Relaxed surfaces of Ti2CoNi (P4/mmm)

Miller indices refer to the conventional cell with roughly a = 3.0 Å, c = 6.0 Å. A slab's termination, or an adsorbate's site, needn't be the most stable one. Unless it was free, the lattice is the bulk crystal's, which may come from another functional.

A (110) slab (12 Co, 12 Ni and 24 Ti atoms), relaxed in r2SCAN:
48
Lattice="4.2194 0 0 0 12.0072 0 0 0 25.2485" pbc="T T F"
Ti 2.11 1.45 7.273
Ti 2.11 4.554 7.273
Ti 2.11 7.453 7.273
Ti 2.11 10.557 7.273
Co 0 0 7.589
Ni 0 3.002 7.559
Co 0 6.004 7.589
Ni 0 9.005 7.559
Ni 2.11 3.002 9.227
Ni 2.11 9.005 9.227
Co 2.11 0 9.418
Co 2.11 6.004 9.418
Ti 0 1.501 9.462
Ti 0 4.502 9.462
Ti 0 7.505 9.462
Ti 0 10.506 9.462
Ti 2.11 1.503 11.544
Ti 2.11 4.501 11.544
Ti 2.11 7.506 11.544
Ti 2.11 10.505 11.544
Co 0 0 11.585
Co 0 6.004 11.585
Ni 0 3.002 11.702
Ni 0 9.005 11.702
Ni 2.11 3.002 13.546
Ni 2.11 9.005 13.546
Co 2.11 0 13.663
Ti 0 1.503 13.704
Ti 0 4.501 13.704
Co 2.11 6.004 13.663
Ti 0 7.506 13.704
Ti 0 10.505 13.704
Co 0 0 15.831
Ti 2.11 1.501 15.787
Ti 2.11 4.502 15.787
Co 0 6.004 15.831
Ti 2.11 7.505 15.787
Ti 2.11 10.506 15.787
Ni 0 3.002 16.022
Ni 0 9.005 16.022
Co 2.11 0 17.66
Ni 2.11 3.002 17.689
Co 2.11 6.004 17.66
Ni 2.11 9.005 17.689
Ti 0 1.45 17.976
Ti 0 4.554 17.976
Ti 0 7.453 17.976
Ti 0 10.557 17.976

A (102) slab (10 Co, 10 Ni and 20 Ti atoms), relaxed in r2SCAN with the first 8 atoms held:
40
Lattice="2.9836 0 0 0 16.9292 0 0 0 23.1764" pbc="T T F"
Ti 0 1.059 11.582
Ni 1.492 3.181 11.588
Ti 0 5.303 11.594
Co 1.492 7.413 11.588
Ti 0 9.523 11.582
Ni 1.492 11.645 11.588
Ti 0 13.767 11.594
Co 1.492 15.878 11.588
Ti 0 1.138 7.326
Ti 0 5.25 7.263
Ti 0 9.603 7.326
Ti 0 13.715 7.263
Co 1.492 3.209 7.613
Ni 1.492 7.417 7.579
Co 1.492 11.673 7.613
Ni 1.492 15.881 7.579
Co 1.492 1.065 9.428
Ni 1.492 5.339 9.36
Co 1.492 9.53 9.428
Ni 1.492 13.803 9.36
Ti 0 3.194 9.494
Ti 0 7.424 9.459
Ti 0 11.659 9.494
Ti 0 15.889 9.459
Ti 0 3.167 13.682
Co 1.492 5.296 13.748
Ti 0 7.402 13.717
Ti 0 11.632 13.682
Co 1.492 13.761 13.748
Ti 0 15.866 13.717
Ni 1.492 1.023 13.816
Ni 1.492 9.487 13.816
Co 1.492 3.153 15.564
Ni 1.492 7.409 15.597
Co 1.492 11.617 15.564
Ni 1.492 15.874 15.597
Ti 0 1.111 15.914
Ti 0 5.223 15.851
Ti 0 9.576 15.914
Ti 0 13.688 15.851

A (103) slab (14 Co, 14 Ni and 28 Ti atoms), relaxed in r2SCAN with the first 20 atoms held:
56
Lattice="2.9836 0 0 0 21.5553 0 0 0 25.9112" pbc="T T F"
Co 1.492 7.061 11.082
Co 1.492 17.839 11.082
Ti 0 9.131 11.491
Ti 0 19.909 11.491
Ni 1.492 0.433 11.913
Ni 1.492 11.211 11.913
Ti 0 2.513 12.336
Ti 0 13.291 12.336
Co 1.492 4.583 12.744
Co 1.492 15.361 12.744
Ti 0 6.653 13.153
Ti 0 17.431 13.153
Ni 1.492 8.733 13.575
Ni 1.492 19.511 13.575
Ti 0 0.035 13.998
Ti 0 10.813 13.998
Co 1.492 2.105 14.406
Co 1.492 12.883 14.406
Ti 0 4.176 14.815
Ti 0 14.953 14.815
Ti 0 10.2 7.455
Ti 0 20.978 7.455
Co 1.492 1.275 8.049
Co 1.492 12.053 8.049
Ti 0 3.311 8.081
Ti 0 14.088 8.081
Ni 1.492 5.32 8.827
Ni 1.492 16.097 8.827
Ti 0 7.44 8.953
Ti 0 18.218 8.953
Co 1.492 9.506 9.355
Co 1.492 20.284 9.355
Ti 0 0.85 9.914
Ti 0 11.628 9.914
Ni 1.492 2.966 10.174
Ni 1.492 13.744 10.174
Ti 0 4.992 10.688
Ti 0 15.77 10.688
Ni 1.492 6.162 15.353
Ni 1.492 16.94 15.353
Ti 0 8.284 15.594
Ti 0 19.062 15.594
Co 1.492 10.37 16.061
Co 1.492 21.147 16.061
Ti 0 1.71 16.532
Ti 0 12.488 16.532
Ni 1.492 3.821 16.712
Ni 1.492 14.599 16.712
Ti 0 5.85 17.435
Co 1.492 7.88 17.443
Ti 0 16.628 17.435
Co 1.492 18.658 17.443
Ti 0 9.806 18.098
Ti 0 20.584 18.098
Ni 1.492 1.044 18.33
Ni 1.492 11.822 18.33

A (212) slab (18 Co, 18 Ni and 36 Ti atoms), relaxed in r2SCAN with the first 24 atoms held:
72
Lattice="6.6714 0 0 2.6686 13.1399 0 0 0 24.461" pbc="T T F"
Co 6.004 0.813 11.011
Ti 1.334 2.448 11.015
Ni 3.336 4.098 11.011
Ti 5.337 5.748 11.008
Co 7.339 7.383 11.011
Ti 2.669 9.018 11.015
Ni 4.67 10.668 11.011
Ti 6.671 12.318 11.008
Co 3.336 1.355 12.23
Ti 5.337 2.99 12.234
Ni 7.339 4.64 12.23
Ti 2.669 6.29 12.227
Co 4.67 7.925 12.23
Ti 6.671 9.56 12.234
Ni 8.673 11.21 12.23
Ti 4.003 12.86 12.227
Ti 5.337 0.262 13.446
Co 0.667 1.897 13.45
Ni 4.67 5.182 13.45
Ti 6.671 6.832 13.446
Co 2.001 8.467 13.45
Ni 6.004 11.752 13.45
Ti 2.669 3.532 13.453
Ti 4.003 10.102 13.453
Ti 2.711 0.769 7.439
Ti 6.729 4.233 7.407
Ti 4.045 7.339 7.439
Ti 8.063 10.803 7.407
Ni 4.675 2.469 7.636
Ni 6.009 9.039 7.636
Co 2.044 5.774 7.685
Co 3.378 12.344 7.685
Ti 6.648 1.333 8.487
Ti 3.983 4.642 8.502
Ti 7.983 7.903 8.487
Ti 5.317 11.212 8.502
Ni 1.902 2.96 8.654
Co 5.942 6.244 8.655
Ni 3.237 9.53 8.654
Co 7.276 12.814 8.655
Ni 6.137 3.587 9.737
Ni 7.471 10.157 9.737
Co 2.066 0.321 9.796
Ti 4.035 1.938 9.798
Ti 1.38 5.235 9.799
Co 3.4 6.891 9.796
Ti 5.369 8.508 9.798
Ti 2.715 11.805 9.799
Ti 2.636 0.772 14.663
Co 4.606 2.388 14.665
Ti 6.625 4.045 14.662
Ni 1.869 5.693 14.724
Ti 3.971 7.342 14.663
Co 5.94 8.958 14.665
Ti 7.96 10.615 14.662
Ni 3.203 12.263 14.724
Co 2.064 3.036 15.806
Ni 6.103 6.32 15.807
Co 3.398 9.606 15.806
Ni 7.438 12.89 15.807
Ti 6.694 1.377 15.974
Ti 4.023 4.638 15.959
Ti 8.029 7.947 15.974
Ti 5.357 11.208 15.959
Ni 1.997 0.241 16.825
Co 5.962 3.505 16.776
Ni 3.331 6.811 16.825
Co 7.296 10.075 16.776
Ti 3.961 1.941 17.022
Ti 5.295 8.511 17.022
Ti 1.277 5.047 17.054
Ti 2.611 11.616 17.054
